Relaxed structures from a DFT study of Mg at the coincidence interface of Al(111) with Ti-terminated TiN(111)

They can include metastable forms and reference structures, such as a clean host or a free molecule. Learned potentials proposed many of the starting structures, and made any amorphous part.

A slab (Al77MgN36Ti48, net moment 5.8 μB), relaxed in r2SCAN with the first 37 atoms held:
162
Lattice="9.8873 2.4465 0 -7.0623 7.3394 0 0 0 34.39" pbc="T T F"
N 0.51 1.651 12.613
N 8.289 2.085 12.632
N -2.309 2.472 12.582
N 5.453 2.889 12.619
N 2.589 3.69 12.619
N -0.232 4.516 12.582
N -3.04 5.293 12.582
N 4.727 5.708 12.613
N -5.85 6.095 12.632
N 1.868 6.548 12.632
N -0.93 7.368 12.613
N -3.735 8.148 12.619
Ti 4.965 1.277 13.782
Ti 2.176 2.038 13.782
Ti -0.648 2.907 13.762
Ti 7.121 3.331 13.797
Ti -3.494 3.637 13.762
Ti 4.229 4.073 13.782
Ti 1.372 4.914 13.797
Ti -1.438 5.737 13.762
Ti -4.186 6.482 13.797
Ti 3.514 6.868 13.76
Ti -6.95 7.361 13.76
Ti 0.68 7.838 13.76
Al 3.79 2.463 16.039
Al 6.525 2.105 16.068
Al -1.913 2.465 16.087
Al 0.879 2.618 16.066
Al -0.423 4.862 16.087
Al 5.38 4.905 16.066
Al -3.244 4.954 16.087
Al 2.732 5.011 16.068
Al -1.952 7.204 16.066
Al -4.95 7.612 16.068
Al 9.144 2.447 16.217
Al 1.126 7.108 16.217
Al 3.923 7.62 16.217
Mg 5.439 2.873 4.228
Ti 0.019 0.022 6.49
Ti 4.965 1.238 6.536
Ti 2.163 2.061 6.486
Ti -0.685 2.865 6.489
Ti 7.088 3.28 6.537
Ti -3.515 3.667 6.487
Ti 4.256 4.097 6.536
Ti 1.443 4.91 6.49
Ti -1.394 5.733 6.489
Ti -4.207 6.545 6.489
Ti 3.553 6.942 6.49
Ti 0.714 7.781 6.488
N 1.671 0.424 7.634
N -1.144 1.242 7.647
N 0.965 3.277 7.633
N -1.861 4.096 7.63
N -4.685 4.909 7.631
N 3.075 5.323 7.649
N 0.259 6.136 7.631
N -2.569 6.941 7.648
N 2.377 8.17 7.632
N 6.617 1.648 7.66
N 3.787 2.463 7.661
N 5.908 4.504 7.658
Ti -0.212 4.505 8.849
Ti 3.317 0.828 8.868
Ti 0.497 1.647 8.856
Ti 8.27 2.057 8.867
Ti -2.325 2.463 8.864
Ti 5.438 2.871 8.886
Ti 2.609 3.69 8.868
Ti -3.04 5.316 8.854
Ti 4.727 5.726 8.866
Ti -5.863 6.13 8.853
Ti 1.904 6.543 8.857
Ti -0.92 7.356 8.866
N 0.032 0.015 10.132
N 4.967 1.241 10.14
N 2.146 2.052 10.134
N -0.675 2.872 10.122
N 7.093 3.283 10.136
N -3.511 3.683 10.124
N 4.253 4.095 10.14
N 1.428 4.914 10.128
N -1.392 5.726 10.122
N -4.215 6.532 10.128
N 3.547 6.948 10.132
N 0.728 7.77 10.133
Ti -1.145 1.236 11.402
Ti 6.62 1.66 11.402
Ti 3.79 2.462 11.404
Ti 0.968 3.275 11.395
Ti -1.86 4.094 11.383
Ti 5.904 4.5 11.399
Ti -4.693 4.904 11.4
Ti 3.07 5.316 11.4
Ti 0.258 6.141 11.4
Ti -2.565 6.952 11.397
Ti -5.384 7.752 11.398
Ti 2.377 8.171 11.404
Al -0.464 1.648 18.426
Al 5.185 1.634 18.418
Al 2.377 1.672 18.416
Al -1.859 4.095 18.412
Al 0.998 4.096 18.402
Al 3.814 4.091 18.42
Al 6.601 4.071 18.409
Al -0.437 6.525 18.422
Al -3.287 6.564 18.404
Al 5.214 6.559 18.426
Al 2.43 6.534 18.479
Al -6.112 6.59 18.48
Al 0.932 8.953 18.482
Al 0.962 0.854 20.743
Al -0.448 3.287 20.702
Al 2.38 3.286 20.735
Al 5.194 3.285 20.734
Al 8.01 3.287 20.724
Al -4.675 5.742 20.724
Al -1.866 5.732 20.702
Al 0.963 5.72 20.725
Al 3.802 5.726 20.747
Al 6.614 5.729 20.703
Al -3.278 8.187 20.733
Al -0.467 8.17 20.742
Al 2.377 8.178 20.751
Al -1.873 2.485 23.02
Al 0.947 2.49 23.045
Al 6.595 2.477 23.047
Al 9.422 2.494 23.035
Al -3.282 4.929 23.023
Al -0.458 4.921 23.017
Al 2.376 4.926 23.048
Al 5.198 4.932 23.046
Al -4.701 7.388 23.049
Al -1.874 7.366 23.042
Al 0.954 7.361 23.032
Al 3.791 7.381 23.037
Al 3.777 2.484 23.067
Al -0.526 1.676 25.346
Al -1.871 4.116 25.343
Al 0.974 4.114 25.325
Al 6.59 4.104 25.334
Al -0.429 6.502 25.333
Al -6.154 6.633 25.328
Al -3.297 6.584 25.332
Al 2.435 6.566 25.322
Al 0.914 8.949 25.32
Al 5.174 1.622 25.372
Al 2.335 1.709 25.369
Al 3.829 4.126 25.375
Al 5.223 6.63 25.362
Al 0.757 1.372 27.714
Al -2.079 2.451 27.662
Al 5.452 3.065 27.696
Al 2.424 3.587 27.682
Al -0.306 4.755 27.659
Al -3.115 5.141 27.672
Al 4.441 5.611 27.744
Al -0.802 7.686 27.727
Al -3.541 8.098 27.683
Al 8.43 2.141 27.894
Al 1.798 6.609 27.914
Al 4.1 8.385 27.876

A slab (Al77MgN36Ti48, net moment 5.8 μB), relaxed in r2SCAN with the first 37 atoms held:
162
Lattice="9.8873 2.4465 0 -7.0623 7.3394 0 0 0 34.39" pbc="T T F"
N 0.51 1.651 12.613
N 8.289 2.085 12.632
N -2.309 2.472 12.582
N 5.453 2.889 12.619
N 2.589 3.69 12.619
N -0.232 4.516 12.582
N -3.04 5.293 12.582
N 4.727 5.708 12.613
N -5.85 6.095 12.632
N 1.868 6.548 12.632
N -0.93 7.368 12.613
N -3.735 8.148 12.619
Ti 4.965 1.277 13.782
Ti 2.176 2.038 13.782
Ti -0.648 2.907 13.762
Ti 7.121 3.331 13.797
Ti -3.494 3.637 13.762
Ti 4.229 4.073 13.782
Ti 1.372 4.914 13.797
Ti -1.438 5.737 13.762
Ti -4.186 6.482 13.797
Ti 3.514 6.868 13.76
Ti -6.95 7.361 13.76
Ti 0.68 7.838 13.76
Al 3.79 2.463 16.039
Al 6.525 2.105 16.068
Al -1.913 2.465 16.087
Al 0.879 2.618 16.066
Al -0.423 4.862 16.087
Al 5.38 4.905 16.066
Al -3.244 4.954 16.087
Al 2.732 5.011 16.068
Al -1.952 7.204 16.066
Al -4.95 7.612 16.068
Al 9.144 2.447 16.217
Al 1.126 7.108 16.217
Al 3.923 7.62 16.217
Mg -1.866 4.093 4.215
Ti 0.027 0.025 6.489
Ti 4.973 1.238 6.487
Ti 2.136 2.053 6.487
Ti -0.685 2.874 6.54
Ti 7.088 3.296 6.488
Ti -3.506 3.688 6.541
Ti 4.26 4.102 6.487
Ti 1.421 4.905 6.488
Ti -1.391 5.723 6.54
Ti -4.203 6.532 6.489
Ti 3.558 6.942 6.489
Ti 0.721 7.766 6.489
N 1.677 0.418 7.635
N -1.152 1.232 7.644
N 6.617 1.657 7.635
N 3.789 2.464 7.634
N 0.972 3.279 7.645
N 5.904 4.495 7.645
N -4.693 4.913 7.644
N 3.074 5.316 7.635
N 0.264 6.139 7.644
N -2.57 6.956 7.645
N 2.377 8.172 7.632
N -1.86 4.095 7.672
Ti 3.318 0.831 8.857
Ti 0.501 1.643 8.863
Ti 8.264 2.058 8.856
Ti -2.329 2.458 8.873
Ti 5.439 2.871 8.857
Ti 2.611 3.688 8.857
Ti -0.209 4.506 8.873
Ti -3.042 5.319 8.873
Ti 4.723 5.722 8.863
Ti -5.862 6.131 8.856
Ti 1.904 6.542 8.856
Ti -0.918 7.365 8.863
N 0.028 0.013 10.132
N 4.967 1.245 10.133
N 2.146 2.053 10.133
N -0.677 2.87 10.13
N 7.088 3.277 10.131
N -3.512 3.682 10.13
N 4.256 4.091 10.133
N 1.436 4.913 10.131
N -1.391 5.731 10.129
N -4.217 6.539 10.131
N 3.549 6.946 10.132
N 0.73 7.77 10.132
Ti -1.146 1.236 11.402
Ti 6.62 1.659 11.398
Ti 3.79 2.463 11.398
Ti 0.969 3.275 11.397
Ti -1.861 4.094 11.389
Ti 5.904 4.499 11.397
Ti -4.693 4.904 11.402
Ti 3.071 5.315 11.398
Ti 0.258 6.142 11.402
Ti -2.565 6.953 11.397
Ti -5.384 7.753 11.398
Ti 2.377 8.171 11.403
Al -0.464 1.649 18.426
Al 5.185 1.634 18.418
Al 2.377 1.672 18.416
Al -1.859 4.095 18.412
Al 0.998 4.096 18.402
Al 3.814 4.091 18.42
Al 6.601 4.071 18.409
Al -0.437 6.525 18.422
Al -3.287 6.564 18.404
Al 5.214 6.559 18.426
Al 2.43 6.534 18.479
Al -6.113 6.59 18.48
Al 0.932 8.953 18.482
Al 0.962 0.854 20.743
Al -0.448 3.287 20.702
Al 2.38 3.286 20.735
Al 5.194 3.285 20.734
Al 8.01 3.287 20.724
Al -4.675 5.742 20.724
Al -1.866 5.732 20.702
Al 0.963 5.72 20.725
Al 3.802 5.726 20.747
Al 6.614 5.729 20.703
Al -3.278 8.187 20.733
Al -0.467 8.17 20.742
Al 2.377 8.178 20.751
Al -1.873 2.485 23.019
Al 0.947 2.49 23.045
Al 6.595 2.477 23.046
Al 9.422 2.494 23.035
Al -3.282 4.929 23.023
Al -0.458 4.921 23.017
Al 2.376 4.926 23.047
Al 5.198 4.932 23.045
Al -4.701 7.388 23.049
Al -1.874 7.366 23.042
Al 0.954 7.361 23.032
Al 3.791 7.381 23.036
Al 3.777 2.484 23.067
Al -0.526 1.676 25.346
Al -1.871 4.116 25.343
Al 0.974 4.114 25.325
Al 6.59 4.104 25.334
Al -0.429 6.502 25.333
Al -6.154 6.633 25.328
Al -3.296 6.584 25.332
Al 2.435 6.566 25.322
Al 0.914 8.949 25.319
Al 5.174 1.622 25.371
Al 2.335 1.709 25.369
Al 3.829 4.126 25.375
Al 5.223 6.63 25.362
Al 0.757 1.371 27.714
Al -2.078 2.45 27.662
Al 5.453 3.065 27.696
Al 2.424 3.586 27.681
Al -0.306 4.756 27.659
Al -3.115 5.14 27.671
Al 4.441 5.611 27.744
Al -0.801 7.686 27.727
Al -3.541 8.098 27.683
Al 8.43 2.14 27.894
Al 1.798 6.609 27.914
Al 4.1 8.385 27.876

A slab (Al76MgN36Ti48, net moment 7.2 μB), relaxed in r2SCAN with the first 37 atoms held:
161
Lattice="9.8873 2.4465 0 -7.0623 7.3394 0 0 0 34.39" pbc="T T F"
N 0.51 1.651 12.613
N 8.289 2.085 12.632
N -2.309 2.472 12.582
N 5.453 2.889 12.619
N 2.589 3.69 12.619
N -0.232 4.516 12.582
N -3.04 5.293 12.582
N 4.727 5.708 12.613
N -5.85 6.095 12.632
N 1.868 6.548 12.632
N -0.93 7.368 12.613
N -3.735 8.148 12.619
Ti 4.965 1.277 13.782
Ti 2.176 2.038 13.782
Ti -0.648 2.907 13.762
Ti 7.121 3.331 13.797
Ti -3.494 3.637 13.762
Ti 4.229 4.073 13.782
Ti 1.372 4.914 13.797
Ti -1.438 5.737 13.762
Ti -4.186 6.482 13.797
Ti 3.514 6.868 13.76
Ti -6.95 7.361 13.76
Ti 0.68 7.838 13.76
Al 3.79 2.463 16.039
Al 6.525 2.105 16.068
Al -1.913 2.465 16.087
Al 0.879 2.618 16.066
Al -0.423 4.862 16.087
Al 5.38 4.905 16.066
Al -3.244 4.954 16.087
Al 2.732 5.011 16.068
Al -1.952 7.204 16.066
Al -4.95 7.612 16.068
Al 9.144 2.447 16.217
Al 1.126 7.108 16.217
Al 3.923 7.62 16.217
Ti 0.024 0.018 6.502
Ti 4.966 1.243 6.5
Ti 2.143 2.056 6.5
Ti -0.682 2.871 6.501
Ti 7.084 3.28 6.501
Ti -3.509 3.687 6.501
Ti 4.259 4.094 6.5
Ti 1.436 4.91 6.501
Ti -1.39 5.728 6.501
Ti -4.214 6.543 6.501
Ti 3.553 6.948 6.502
Ti 0.728 7.766 6.502
N 1.673 0.423 7.645
N -1.152 1.24 7.643
N 6.616 1.65 7.645
N 3.79 2.463 7.647
N 0.965 3.279 7.644
N -1.86 4.094 7.641
N 5.908 4.502 7.644
N -4.687 4.908 7.643
N 3.081 5.317 7.645
N 0.258 6.135 7.643
N -2.567 6.949 7.644
N 2.377 8.172 7.644
Ti 3.319 0.832 8.865
Ti 0.497 1.647 8.862
Ti 8.265 2.056 8.864
Ti -2.329 2.462 8.86
Ti 5.438 2.871 8.865
Ti 2.612 3.687 8.864
Ti -0.212 4.505 8.86
Ti -3.04 5.316 8.86
Ti 4.729 5.723 8.862
Ti -5.863 6.13 8.863
Ti 1.904 6.543 8.863
Ti -0.92 7.359 8.862
N 0.029 0.014 10.134
N 4.968 1.244 10.135
N 2.145 2.052 10.135
N -0.679 2.871 10.124
N 7.09 3.282 10.13
N -3.511 3.683 10.124
N 4.256 4.093 10.135
N 1.431 4.912 10.131
N -1.391 5.729 10.124
N -4.214 6.536 10.131
N 3.549 6.945 10.134
N 0.729 7.77 10.134
Ti -1.146 1.236 11.402
Ti 6.62 1.66 11.4
Ti 3.79 2.462 11.402
Ti 0.968 3.274 11.397
Ti -1.86 4.093 11.385
Ti 5.904 4.5 11.398
Ti -4.692 4.904 11.402
Ti 3.071 5.315 11.4
Ti 0.258 6.141 11.402
Ti -2.565 6.952 11.397
Ti -5.384 7.752 11.4
Ti 2.377 8.171 11.407
Al 5.187 1.634 18.417
Al -0.462 1.652 18.425
Al 2.379 1.678 18.418
Al -1.861 4.096 18.416
Al 0.999 4.101 18.405
Al 3.812 4.093 18.421
Al 6.603 4.073 18.407
Al -0.435 6.525 18.425
Al -3.288 6.56 18.402
Al 5.208 6.557 18.426
Al 2.43 6.539 18.484
Al -6.112 6.595 18.478
Al 0.938 8.954 18.482
Al 0.97 0.864 20.745
Al -0.443 3.291 20.71
Al 2.377 3.297 20.738
Al 5.193 3.291 20.726
Al 8.018 3.292 20.72
Al -4.677 5.742 20.723
Al -1.864 5.73 20.704
Al 0.966 5.725 20.733
Al 6.612 5.729 20.705
Al -3.276 8.184 20.726
Al -0.463 8.167 20.74
Al 3.8 5.735 20.756
Al 2.383 8.184 20.757
Al -1.874 2.501 23.041
Al 3.779 2.481 23.043
Al 6.606 2.482 23.029
Al 9.438 2.503 23.036
Al -3.283 4.927 23.026
Al -0.456 4.933 23.044
Al -4.687 7.381 23.035
Al -1.867 7.362 23.018
Al 0.966 7.375 23.033
Al 3.79 7.382 23.045
Al 0.954 2.509 23.065
Al 2.373 4.935 23.064
Al 5.19 4.925 23.054
Al 5.217 1.593 25.301
Al 2.362 1.687 25.344
Al -0.509 1.758 25.347
Al 6.56 4.083 25.341
Al -0.396 6.543 25.328
Al -6.092 6.668 25.347
Al 0.99 9.025 25.303
Al -1.904 4.131 25.36
Al 3.785 4.08 25.388
Al 0.983 4.167 25.383
Al -3.255 6.551 25.35
Al 2.438 6.613 25.368
Al 5.182 6.586 25.362
Al 5.089 2.712 27.723
Al 2.304 3.164 27.692
Al -0.506 3.665 27.686
Al -3.345 4.875 27.675
Al 4.366 5.368 27.744
Al -1.494 7.282 27.67
Al -4.207 7.644 27.709
Al 0.183 0.941 27.792
Al 3.572 7.985 27.758
Al 7.227 4.488 27.895
Mg 1.249 6.032 27.923
Al 0.751 9.048 27.968

A slab (Al77MgN36Ti48, net moment 7.2 μB), relaxed in r2SCAN with the first 37 atoms held:
162
Lattice="9.8873 2.4465 0 -7.0623 7.3394 0 0 0 34.39" pbc="T T F"
N 0.51 1.651 12.613
N 8.289 2.085 12.632
N -2.309 2.472 12.582
N 5.453 2.889 12.619
N 2.589 3.69 12.619
N -0.232 4.516 12.582
N -3.04 5.293 12.582
N 4.727 5.708 12.613
N -5.85 6.095 12.632
N 1.868 6.548 12.632
N -0.93 7.368 12.613
N -3.735 8.148 12.619
Ti 4.965 1.277 13.782
Ti 2.176 2.038 13.782
Ti -0.648 2.907 13.762
Ti 7.121 3.331 13.797
Ti -3.494 3.637 13.762
Ti 4.229 4.073 13.782
Ti 1.372 4.914 13.797
Ti -1.438 5.737 13.762
Ti -4.186 6.482 13.797
Ti 3.514 6.868 13.76
Ti -6.95 7.361 13.76
Ti 0.68 7.838 13.76
Al 3.79 2.463 16.039
Al 6.525 2.105 16.068
Al -1.913 2.465 16.087
Al 0.879 2.618 16.066
Al -0.423 4.862 16.087
Al 5.38 4.905 16.066
Al -3.244 4.954 16.087
Al 2.732 5.011 16.068
Al -1.952 7.204 16.066
Al -4.95 7.612 16.068
Al 9.144 2.447 16.217
Al 1.126 7.108 16.217
Al 3.923 7.62 16.217
Ti 0.024 0.018 6.502
Ti 4.966 1.243 6.5
Ti 2.143 2.056 6.5
Ti -0.682 2.872 6.501
Ti 7.084 3.28 6.501
Ti -3.509 3.687 6.501
Ti 4.259 4.095 6.5
Ti 1.436 4.91 6.501
Ti -1.39 5.728 6.501
Ti -4.214 6.543 6.501
Ti 3.553 6.948 6.502
Ti 0.728 7.766 6.502
N 1.673 0.423 7.645
N -1.152 1.24 7.643
N 6.616 1.651 7.645
N 3.79 2.464 7.647
N 0.965 3.279 7.644
N -1.86 4.095 7.641
N 5.908 4.502 7.644
N -4.687 4.908 7.643
N 3.081 5.317 7.645
N 0.258 6.136 7.643
N -2.567 6.949 7.644
N 2.377 8.172 7.644
Ti 3.319 0.832 8.865
Ti 0.497 1.647 8.862
Ti 8.266 2.057 8.863
Ti -2.329 2.462 8.86
Ti 5.438 2.871 8.864
Ti 2.612 3.687 8.865
Ti -0.212 4.505 8.861
Ti -3.04 5.317 8.86
Ti 4.729 5.723 8.862
Ti -5.863 6.13 8.863
Ti 1.904 6.543 8.864
Ti -0.919 7.36 8.862
N 0.029 0.014 10.134
N 4.968 1.245 10.135
N 2.145 2.052 10.135
N -0.679 2.871 10.124
N 7.09 3.282 10.13
N -3.511 3.683 10.124
N 4.256 4.093 10.135
N 1.431 4.912 10.131
N -1.391 5.729 10.124
N -4.214 6.536 10.131
N 3.549 6.945 10.134
N 0.729 7.77 10.134
Ti -1.146 1.236 11.402
Ti 6.62 1.66 11.4
Ti 3.79 2.462 11.402
Ti 0.968 3.274 11.397
Ti -1.861 4.094 11.385
Ti 5.904 4.5 11.397
Ti -4.693 4.904 11.402
Ti 3.07 5.315 11.4
Ti 0.258 6.141 11.402
Ti -2.565 6.952 11.397
Ti -5.383 7.752 11.4
Ti 2.377 8.171 11.406
Al -0.462 1.648 18.426
Al 5.184 1.636 18.418
Al 2.375 1.672 18.417
Al -1.86 4.097 18.414
Al 0.993 4.1 18.405
Al 3.81 4.092 18.422
Al 6.604 4.075 18.409
Al -0.442 6.529 18.423
Al -3.29 6.561 18.402
Al 5.209 6.56 18.426
Al 2.424 6.538 18.483
Al -6.112 6.591 18.48
Al 0.931 8.955 18.482
Al 0.953 0.854 20.747
Al -0.454 3.29 20.705
Al 2.369 3.29 20.731
Al 5.186 3.283 20.73
Al 8.006 3.287 20.726
Al -4.688 5.739 20.725
Al -1.881 5.736 20.706
Al 0.95 5.729 20.728
Al 3.791 5.728 20.746
Al 6.605 5.729 20.704
Al -3.291 8.186 20.728
Al -0.479 8.174 20.747
Al 2.366 8.18 20.757
Al -1.882 2.488 23.031
Al 0.943 2.486 23.043
Al 6.58 2.483 23.047
Al 9.416 2.489 23.04
Al -3.297 4.939 23.043
Al -0.476 4.93 23.032
Al 2.353 4.928 23.038
Al 5.181 4.93 23.041
Al -1.892 7.378 23.049
Al 0.932 7.373 23.038
Al 3.769 7.38 23.04
Al 3.761 2.483 23.053
Al -4.708 7.38 23.051
Al -0.48 1.681 25.336
Al -1.893 4.123 25.334
Al 0.931 4.119 25.332
Al 3.763 4.123 25.339
Al 6.589 4.128 25.333
Al -6.132 6.573 25.343
Al -0.485 6.567 25.343
Al 2.347 6.568 25.324
Al 5.181 6.572 25.332
Al 0.925 9.019 25.33
Al 2.348 1.67 25.368
Al 5.159 1.673 25.365
Al -3.308 6.576 25.368
Al 0.883 0.853 27.668
Al -0.5 3.318 27.66
Al 2.323 3.342 27.659
Al 8.004 3.317 27.662
Al 5.173 3.352 27.665
Al -4.752 5.722 27.674
Al -1.865 5.723 27.671
Al 0.946 5.743 27.653
Al 6.576 5.736 27.664
Al 3.75 5.774 27.651
Al -0.447 8.2 27.665
Al 2.32 8.192 27.656
Mg -3.312 8.2 27.963

A slab (Al77N36Ti48, net moment 7.2 μB), relaxed in r2SCAN with the first 37 atoms held:
161
Lattice="9.8873 2.4465 0 -7.0623 7.3394 0 0 0 34.39" pbc="T T F"
N 0.51 1.651 12.613
N 8.289 2.085 12.632
N -2.309 2.472 12.582
N 5.453 2.889 12.619
N 2.589 3.69 12.619
N -0.232 4.516 12.582
N -3.04 5.293 12.582
N 4.727 5.708 12.613
N -5.85 6.095 12.632
N 1.868 6.548 12.632
N -0.93 7.368 12.613
N -3.735 8.148 12.619
Ti 4.965 1.277 13.782
Ti 2.176 2.038 13.782
Ti -0.648 2.907 13.762
Ti 7.121 3.331 13.797
Ti -3.494 3.637 13.762
Ti 4.229 4.073 13.782
Ti 1.372 4.914 13.797
Ti -1.438 5.737 13.762
Ti -4.186 6.482 13.797
Ti 3.514 6.868 13.76
Ti -6.95 7.361 13.76
Ti 0.68 7.838 13.76
Al 3.79 2.463 16.039
Al 6.525 2.105 16.068
Al -1.913 2.465 16.087
Al 0.879 2.618 16.066
Al -0.423 4.862 16.087
Al 5.38 4.905 16.066
Al -3.244 4.954 16.087
Al 2.732 5.011 16.068
Al -1.952 7.204 16.066
Al -4.95 7.612 16.068
Al 9.144 2.447 16.217
Al 1.126 7.108 16.217
Al 3.923 7.62 16.217
Ti 0.024 0.018 6.503
Ti 4.966 1.243 6.5
Ti 2.143 2.056 6.501
Ti -0.682 2.872 6.502
Ti 7.084 3.281 6.502
Ti -3.509 3.687 6.502
Ti 4.259 4.094 6.501
Ti 1.435 4.91 6.502
Ti -1.39 5.728 6.502
Ti -4.214 6.543 6.502
Ti 3.553 6.948 6.503
Ti 0.728 7.766 6.503
N 1.672 0.423 7.646
N -1.152 1.24 7.643
N 6.616 1.651 7.645
N 3.79 2.464 7.647
N 0.965 3.279 7.645
N -1.86 4.095 7.642
N 5.908 4.502 7.645
N -4.687 4.908 7.643
N 3.081 5.317 7.646
N 0.258 6.136 7.643
N -2.567 6.949 7.644
N 2.377 8.172 7.644
Ti 3.319 0.832 8.865
Ti 0.497 1.647 8.862
Ti 8.265 2.057 8.864
Ti -2.329 2.462 8.861
Ti 5.438 2.871 8.865
Ti 2.612 3.687 8.865
Ti -0.212 4.505 8.861
Ti -3.04 5.317 8.861
Ti 4.729 5.723 8.863
Ti -5.863 6.13 8.864
Ti 1.904 6.543 8.864
Ti -0.92 7.36 8.862
N 0.029 0.014 10.134
N 4.968 1.244 10.135
N 2.145 2.052 10.135
N -0.679 2.871 10.125
N 7.089 3.282 10.131
N -3.511 3.683 10.125
N 4.256 4.093 10.135
N 1.431 4.912 10.131
N -1.392 5.729 10.125
N -4.214 6.536 10.131
N 3.549 6.945 10.134
N 0.729 7.77 10.134
Ti -1.146 1.236 11.402
Ti 6.62 1.66 11.4
Ti 3.79 2.462 11.402
Ti 0.968 3.274 11.397
Ti -1.86 4.094 11.385
Ti 5.904 4.5 11.397
Ti -4.693 4.903 11.403
Ti 3.07 5.315 11.4
Ti 0.258 6.141 11.402
Ti -2.565 6.952 11.397
Ti -5.384 7.752 11.4
Ti 2.377 8.171 11.407
Al -0.465 1.645 18.429
Al 5.182 1.633 18.42
Al 2.373 1.669 18.42
Al -1.862 4.096 18.418
Al 0.99 4.096 18.408
Al 3.807 4.086 18.425
Al 6.602 4.072 18.412
Al -0.445 6.529 18.428
Al -3.29 6.559 18.407
Al 5.206 6.556 18.427
Al 2.421 6.536 18.484
Al -6.113 6.589 18.483
Al 0.93 8.953 18.484
Al -0.455 3.284 20.713
Al 2.367 3.285 20.737
Al 5.187 3.279 20.736
Al 8.006 3.285 20.73
Al -4.689 5.734 20.73
Al -1.881 5.732 20.715
Al 0.949 5.724 20.734
Al 3.791 5.724 20.75
Al 6.603 5.726 20.71
Al -3.291 8.181 20.728
Al 0.952 0.85 20.755
Al -0.477 8.172 20.753
Al 2.367 8.176 20.763
Al -1.881 2.48 23.038
Al 3.765 2.478 23.048
Al 9.414 2.483 23.049
Al -0.476 4.922 23.038
Al 2.354 4.92 23.045
Al 5.18 4.923 23.049
Al -4.712 7.374 23.048
Al -1.891 7.368 23.043
Al 0.93 7.365 23.044
Al 3.767 7.374 23.049
Al 0.949 2.479 23.054
Al 6.575 2.473 23.058
Al -3.299 4.937 23.055
Al -0.471 1.682 25.348
Al -1.903 4.118 25.345
Al 0.936 4.109 25.344
Al 3.764 4.116 25.344
Al 6.591 4.11 25.343
Al -6.136 6.568 25.346
Al -0.486 6.555 25.347
Al 2.346 6.557 25.334
Al 5.18 6.566 25.34
Al 0.921 9.005 25.341
Al 2.365 1.655 25.371
Al 5.143 1.651 25.37
Al -3.311 6.584 25.371
Al 0.945 0.861 27.654
Al -0.518 3.339 27.664
Al 2.345 3.287 27.652
Al 5.152 3.28 27.652
Al 8.035 3.306 27.664
Al 0.94 5.728 27.666
Al 6.555 5.699 27.671
Al -4.729 5.753 27.663
Al -1.916 5.764 27.659
Al 3.753 5.766 27.669
Al -0.501 8.191 27.654
Al 2.312 8.188 27.668
